Relaxed surfaces of Mn4FeGe3 (P-31m)

Miller indices refer to the conventional cell with roughly a = 7.2 Å, c = 5.0 Å. A slab's termination, or an adsorbate's site, needn't be the most stable one. Unless it was free, the lattice is the bulk crystal's, which may come from another functional.

A (0001) slab with O added as an adsorbate (4 Fe, 12 Ge, 16 Mn and 1 O atoms, net moment 55.4 μB), relaxed in RPBE with the first 23 atoms held:
33
Lattice="7.2085 0 0 -3.6042 6.2427 0 0 0 24.2335" pbc="T T F"
Fe 3.604 2.081 6.09
Ge -1.354 2.459 6.897
Ge 2.152 3.841 6.897
Ge -0.798 6.186 6.897
Mn 5.363 0.038 7.308
Mn 0.955 1.579 7.308
Mn 4.494 4.626 7.308
Mn 0 4.162 8.24
Mn 3.604 2.081 8.429
Mn -0.872 1.524 9.579
Mn 2.721 4.725 9.579
Mn -1.849 6.236 9.579
Ge 4.35 0.001 9.667
Ge 1.43 2.476 9.667
Ge 5.033 3.766 9.667
Fe 0 4.162 10.791
Fe 3.604 2.081 10.942
Ge -1.429 2.476 12.067
Ge 2.174 3.767 12.067
Ge -0.745 6.242 12.067
Mn 5.453 0.006 12.154
Mn 0.883 1.517 12.154
Mn 4.477 4.719 12.154
Mn 0 4.162 13.27
Mn 3.604 2.081 13.45
Mn -0.802 1.465 14.481
Mn 2.736 4.816 14.481
Mn -1.934 6.204 14.481
Ge 4.245 0.049 14.721
Ge 1.524 2.542 14.721
Ge 5.044 3.652 14.721
O 0 0 15.438
Fe 0 4.162 15.608

A (0001) slab (6 Fe, 18 Ge and 24 Mn atoms, net moment 96.4 μB), relaxed in r2SCAN:
48
Lattice="7.1958 0 0 -3.5979 6.2317 0 0 0 29.1187" pbc="T T F"
Fe 3.598 2.077 7.257
Ge -1.368 2.463 8.079
Ge 2.149 3.815 8.079
Ge -0.781 6.185 8.079
Mn 5.389 0.035 8.453
Mn 0.934 1.547 8.453
Mn 4.471 4.649 8.453
Mn 0 4.154 9.427
Mn 3.598 2.077 9.639
Mn 1.737 0.011 10.852
Mn 6.318 1.499 10.852
Ge 1.419 2.483 10.854
Ge -2.157 3.762 10.854
Mn 2.739 4.722 10.852
Ge 0.738 6.219 10.854
Fe 0 4.154 12.045
Fe 3.598 2.077 12.13
Ge 2.836 0 13.303
Mn 5.451 0.001 13.31
Mn 0.873 1.511 13.31
Ge -1.418 2.456 13.303
Ge 2.179 3.776 13.303
Mn -2.726 4.721 13.31
Mn 0 4.154 14.53
Mn 3.598 2.077 14.588
Mn 1.745 -0.001 15.809
Ge 4.36 0 15.816
Mn -0.872 1.511 15.809
Ge 1.418 2.456 15.816
Ge -2.18 3.775 15.816
Mn 2.725 4.721 15.809
Fe 0 4.154 16.988
Fe 3.598 2.077 17.074
Ge 2.859 0.013 18.265
Mn 0.859 1.51 18.267
Ge 5.755 2.47 18.265
Ge 2.179 3.749 18.265
Mn -2.72 4.733 18.267
Mn 1.861 6.221 18.267
Mn 0 4.154 19.48
Mn 3.598 2.077 19.692
Mn -0.873 1.583 20.665
Mn 2.664 4.684 20.665
Mn -1.791 6.196 20.665
Ge 4.379 0.046 21.04
Ge 1.449 2.416 21.04
Ge 4.966 3.769 21.04
Fe 0 4.154 21.861

A (0001) slab (6 Fe, 18 Ge and 24 Mn atoms, net moment 97.1 μB), relaxed in r2SCAN with the first 16 atoms held:
48
Lattice="7.1958 0 0 -3.5979 6.2317 0 0 0 27.8818" pbc="T T F"
Mn 1.743 0 12.086
Ge 4.361 0 12.112
Mn -0.871 1.509 12.086
Ge 1.417 2.455 12.112
Ge -2.181 3.777 12.112
Mn 2.727 4.723 12.086
Fe 3.598 2.077 13.322
Fe 0 4.154 13.322
Ge 2.835 0 14.533
Ge -1.417 2.455 14.533
Ge 2.181 3.777 14.533
Mn 5.453 0 14.559
Mn 0.871 1.509 14.559
Mn -2.727 4.723 14.559
Mn 3.598 2.077 15.796
Mn 0 4.154 15.796
Ge 4.343 0 7.017
Ge 1.427 2.471 7.017
Ge -2.171 3.761 7.017
Mn 1.794 0 7.256
Mn -0.897 1.554 7.256
Mn 2.701 4.678 7.256
Fe 3.598 2.077 8.229
Fe 0 4.154 8.229
Ge 2.869 0 9.572
Mn 5.452 0 9.621
Mn 0.872 1.51 9.621
Ge -1.434 2.484 9.572
Ge 2.164 3.747 9.572
Mn -2.726 4.722 9.621
Mn 3.598 2.077 10.837
Mn 0 4.154 10.837
Ge 4.337 0 17.036
Ge 1.429 2.476 17.036
Ge -2.168 3.756 17.036
Mn 1.756 0 17.053
Mn -0.878 1.521 17.053
Mn 2.72 4.711 17.053
Fe 3.598 2.077 18.314
Fe 0 4.154 18.314
Mn 5.325 0 19.365
Mn 0.935 1.62 19.365
Mn -2.663 4.612 19.365
Ge 2.772 0 19.763
Ge -1.386 2.4 19.763
Ge 2.212 3.831 19.763
Mn 3.598 2.077 20.841
Mn 0 4.154 20.841

A (10-12) slab (10 Fe, 30 Ge and 40 Mn atoms, net moment 161.9 μB), relaxed in r2SCAN:
80
Lattice="7.1958 0 0 0 13.409 0 0 0 25.3339" pbc="T T F"
Ge 2.2 11.15 7.045
Ge 1.48 4.539 7.13
Mn 3.613 13.2 7.538
Ge 4.404 2.199 7.747
Mn 6.468 3.613 7.748
Fe 0.034 6.473 7.726
Ge 6.409 8.814 7.724
Mn 4.372 10.252 7.763
Mn 1.889 2.346 8.219
Mn 1.753 8.954 8.16
Mn 7.19 11.224 8.283
Fe 3.62 4.474 8.472
Ge 2.262 6.579 8.676
Mn 6.27 0.882 8.81
Mn 4.514 7.571 8.785
Ge 1.384 13.372 8.815
Ge 5.753 5.426 9.341
Ge 5.045 12.135 9.334
Fe 3.608 0.781 9.932
Mn 0.889 4.618 9.884
Mn 2.715 11.308 9.86
Mn 0.02 7.481 9.95
Mn 5.379 3.162 10.346
Ge 2.833 3.172 10.418
Ge 0.757 9.883 10.375
Mn 5.38 9.884 10.426
Mn 3.583 5.592 10.715
Fe 7.172 12.272 10.685
Mn 2.749 8.501 10.931
Mn 0.845 1.81 10.952
Ge 5.757 0.912 11.302
Ge 5.036 7.606 11.331
Ge 2.163 13.087 11.677
Ge 1.425 6.408 11.766
Mn 6.336 5.475 12.095
Mn 4.47 12.205 12.054
Mn 3.566 1.689 12.311
Fe 0.009 8.429 12.286
Mn 1.856 10.801 12.638
Mn 1.742 4.114 12.696
Ge 4.349 4.1 12.672
Ge 6.445 10.815 12.662
Fe 3.589 6.486 13.048
Mn 0.032 13.226 13.023
Mn 4.458 9.44 13.239
Mn 6.324 2.71 13.28
Ge 2.173 8.507 13.568
Ge 1.435 1.828 13.657
Ge 5.037 0.594 14.032
Ge 5.758 7.309 14.003
Mn 0.849 6.413 14.403
Mn 2.753 13.105 14.382
Fe 3.622 2.643 14.649
Mn 0.015 9.323 14.618
Mn 5.414 5.031 14.908
Ge 0.765 11.743 14.916
Ge 2.841 5.032 14.959
Mn 5.415 11.753 14.988
Fe 7.185 0.725 15.402
Mn 3.578 7.433 15.384
Mn 2.709 10.297 15.45
Mn 0.883 3.607 15.474
Ge 5.749 2.78 15.999
Ge 5.041 9.489 15.993
Mn 4.524 0.624 16.524
Ge 2.214 1.543 16.519
Mn 6.28 7.344 16.548
Ge 1.336 8.335 16.658
Fe 7.173 10.441 16.862
Mn 3.603 3.691 17.051
Mn 1.709 12.568 17.114
Mn 1.845 5.961 17.174
Mn 6.421 4.662 17.571
Ge 4.385 6.101 17.61
Fe 3.564 8.441 17.608
Mn 4.325 11.302 17.586
Ge 6.39 12.716 17.587
Mn 7.181 1.714 17.796
Ge 2.118 10.376 18.204
Ge 1.398 3.765 18.289

A (10-10) slab (4 Fe, 12 Ge and 16 Mn atoms, net moment 62.7 μB), relaxed in r2SCAN with the first 12 atoms held:
32
Lattice="4.9462 0 0 0 7.1958 0 0 0 25.2343" pbc="T T F"
Ge 1.262 2.181 10.917
Ge 3.684 5.015 10.917
Mn 0 0 11.294
Fe 2.473 0 11.294
Mn 3.709 2.727 11.863
Mn 1.237 4.469 11.863
Ge 3.684 0.763 13.372
Mn 1.237 1.855 13.372
Mn 3.709 5.34 13.372
Ge 1.262 6.432 13.372
Mn 3.709 2.727 14.881
Mn 1.237 4.469 14.881
Ge 1.306 2.81 7.003
Ge 3.64 4.385 7.003
Mn 3.766 1.782 7.164
Mn 1.18 5.414 7.164
Mn 1.224 0.921 8.642
Mn 3.722 6.274 8.642
Mn 0 3.598 9.196
Fe 2.473 3.598 9.239
Ge 3.672 1.394 9.595
Ge 1.274 5.802 9.595
Mn 0 0 15.498
Fe 2.473 0 15.5
Ge 1.275 2.183 15.776
Ge 3.671 5.013 15.776
Fe 2.473 3.598 17.293
Mn 0 3.598 17.415
Ge 3.694 1.471 17.581
Ge 1.252 5.725 17.581
Mn 1.253 0.962 17.965
Mn 3.693 6.234 17.965

A (2-1-12) slab (12 Fe, 36 Ge and 48 Mn atoms, net moment 193.8 μB), relaxed in r2SCAN:
96
Lattice="8.7318 0 0 0 12.4634 0 0 0 25.6011" pbc="T T F"
Ge 5.879 0 7.025
Mn 1.539 1.462 7.339
Ge 5.209 3.744 7.284
Ge 5.209 8.719 7.284
Mn 1.539 11.001 7.339
Ge 0.212 3.704 7.624
Mn 2.748 4.065 7.618
Mn 2.748 8.398 7.618
Ge 0.212 8.759 7.624
Fe 7.014 2.164 7.732
Fe 7.014 10.3 7.732
Mn 5.023 6.232 7.775
Ge 8.332 0 7.916
Mn 0.378 6.232 7.999
Mn 4.275 1.485 8.28
Mn 4.275 10.979 8.28
Ge 2.796 6.232 8.99
Mn 7.062 4.613 9.092
Mn 7.062 7.85 9.092
Ge 2.362 2.458 9.572
Ge 2.362 10.005 9.572
Mn 8.562 2.026 9.686
Fe 4.187 4.201 9.741
Fe 4.187 8.263 9.741
Mn 8.562 10.437 9.686
Mn 2.102 0 9.786
Mn 6.345 0 9.783
Ge 6.026 2.458 9.961
Ge 6.026 10.005 9.961
Mn 1.248 4.698 10.276
Ge 5.575 6.232 10.309
Mn 1.248 7.765 10.276
Ge 8.65 0 11.191
Mn 4.189 1.501 11.304
Mn 4.189 10.963 11.304
Ge 8.092 3.757 11.55
Ge 8.092 8.707 11.55
Mn 3.376 6.232 11.708
Mn 7.883 6.232 11.719
Fe 1.215 2.076 11.788
Mn 5.586 4.154 11.794
Mn 5.586 8.31 11.794
Fe 1.215 10.387 11.788
Ge 3.085 3.78 11.969
Ge 3.085 8.684 11.969
Mn 7.036 1.499 12.327
Mn 7.036 10.965 12.327
Ge 2.534 0 12.382
Ge 5.708 6.232 13.219
Mn 1.207 4.733 13.274
Mn 1.207 7.731 13.274
Ge 5.158 2.452 13.632
Ge 5.158 10.011 13.632
Mn 2.656 2.078 13.808
Fe 7.028 4.156 13.813
Fe 7.028 8.308 13.813
Mn 2.656 10.385 13.808
Mn 0.36 0 13.882
Mn 4.866 0 13.893
Ge 0.151 2.475 14.052
Ge 0.151 9.988 14.052
Mn 4.054 4.731 14.297
Mn 4.054 7.732 14.297
Ge 8.324 6.232 14.411
Ge 2.668 0 15.292
Mn 6.994 1.534 15.325
Mn 6.994 10.93 15.325
Ge 2.217 3.774 15.64
Ge 2.217 8.69 15.64
Mn 1.898 6.232 15.818
Mn 6.14 6.232 15.815
Fe 4.056 2.031 15.86
Mn 8.413 4.205 15.915
Mn 8.413 8.258 15.915
Fe 4.056 10.432 15.86
Ge 5.881 3.774 16.03
Ge 5.881 8.69 16.03
Mn 1.18 1.618 16.509
Mn 1.18 10.845 16.509
Ge 5.446 0 16.611
Mn 3.967 4.747 17.321
Mn 3.967 7.717 17.321
Mn 7.865 0 17.602
Ge 8.642 6.232 17.685
Mn 3.22 0 17.826
Fe 1.228 4.068 17.87
Fe 1.228 8.395 17.87
Mn 5.494 2.167 17.984
Ge 8.03 2.527 17.977
Ge 8.03 9.936 17.977
Mn 5.494 10.297 17.984
Ge 3.033 2.487 18.317
Mn 6.703 4.77 18.262
Mn 6.703 7.694 18.262
Ge 3.033 9.976 18.317
Ge 2.363 6.232 18.576

A (11-22) slab (12 Fe, 36 Ge and 48 Mn atoms, net moment 193.3 μB), relaxed in r2SCAN:
96
Lattice="8.7318 0 0 0 12.4634 0 0 0 25.6862" pbc="T T F"
Ge 7.166 0 7.06
Ge 6.494 3.769 7.303
Ge 6.494 8.694 7.303
Mn 2.889 1.516 7.477
Mn 2.889 10.947 7.477
Mn 8.398 2.154 7.624
Ge 1.626 3.746 7.641
Ge 1.626 8.718 7.641
Mn 8.398 10.309 7.624
Fe 4.101 4.055 7.812
Mn 6.523 6.232 7.837
Fe 4.101 8.409 7.812
Mn 1.8 6.232 7.986
Ge 1.028 0 8.115
Mn 5.642 1.503 8.352
Mn 5.642 10.96 8.352
Ge 4.18 6.232 8.997
Mn 8.528 4.692 9.193
Mn 8.528 7.771 9.193
Fe 1.22 2.085 9.716
Ge 3.758 2.449 9.662
Ge 3.758 10.015 9.662
Fe 1.22 10.379 9.716
Mn 3.502 0 9.823
Mn 7.712 0 9.824
Mn 5.599 4.217 9.775
Mn 5.599 8.246 9.775
Ge 7.458 2.473 10.004
Ge 7.458 9.99 10.004
Mn 2.617 4.678 10.24
Mn 2.617 7.786 10.24
Ge 6.996 6.232 10.435
Ge 1.265 0 11.128
Mn 5.613 1.508 11.373
Mn 5.613 10.955 11.373
Ge 0.739 3.771 11.555
Ge 0.739 8.693 11.555
Mn 2.582 2.05 11.844
Fe 6.99 4.138 11.845
Mn 0.565 6.232 11.795
Mn 4.743 6.232 11.801
Fe 6.99 8.326 11.845
Mn 2.582 10.414 11.844
Ge 4.491 3.778 12.025
Ge 4.491 8.685 12.025
Mn 8.43 1.506 12.344
Mn 8.43 10.958 12.344
Ge 3.971 0 12.458
Ge 7.073 6.232 13.228
Mn 2.615 4.726 13.342
Mn 2.615 7.737 13.342
Ge 6.554 2.453 13.661
Ge 6.554 10.01 13.661
Fe 4.055 2.094 13.842
Mn 8.462 4.182 13.842
Mn 8.462 8.281 13.842
Fe 4.055 10.369 13.842
Mn 1.748 0 13.891
Mn 6.302 0 13.885
Ge 1.574 2.461 14.132
Ge 1.574 10.002 14.132
Mn 5.431 4.723 14.314
Mn 5.431 7.74 14.314
Ge 1.048 6.232 14.558
Ge 4.048 0 15.251
Mn 8.427 1.554 15.447
Mn 8.427 10.909 15.447
Ge 3.587 3.758 15.682
Ge 3.587 8.705 15.682
Mn 5.445 2.015 15.911
Mn 3.333 6.232 15.862
Mn 7.542 6.232 15.863
Mn 5.445 10.449 15.911
Ge 7.286 3.783 16.024
Fe 1.092 4.147 15.97
Fe 1.092 8.316 15.97
Ge 7.286 8.68 16.024
Mn 2.517 1.54 16.493
Mn 2.517 10.924 16.493
Ge 6.864 0 16.69
Mn 5.403 4.728 17.334
Mn 5.403 7.735 17.334
Ge 1.285 6.232 17.571
Mn 0.513 0 17.701
Mn 4.521 0 17.849
Fe 6.944 2.177 17.874
Fe 6.944 10.286 17.874
Ge 0.686 2.486 18.045
Ge 0.686 9.977 18.045
Mn 2.646 4.077 18.062
Mn 2.646 8.386 18.062
Mn 8.155 4.716 18.209
Mn 8.155 7.748 18.209
Ge 4.55 2.462 18.383
Ge 4.55 10.001 18.383
Ge 3.878 6.232 18.626
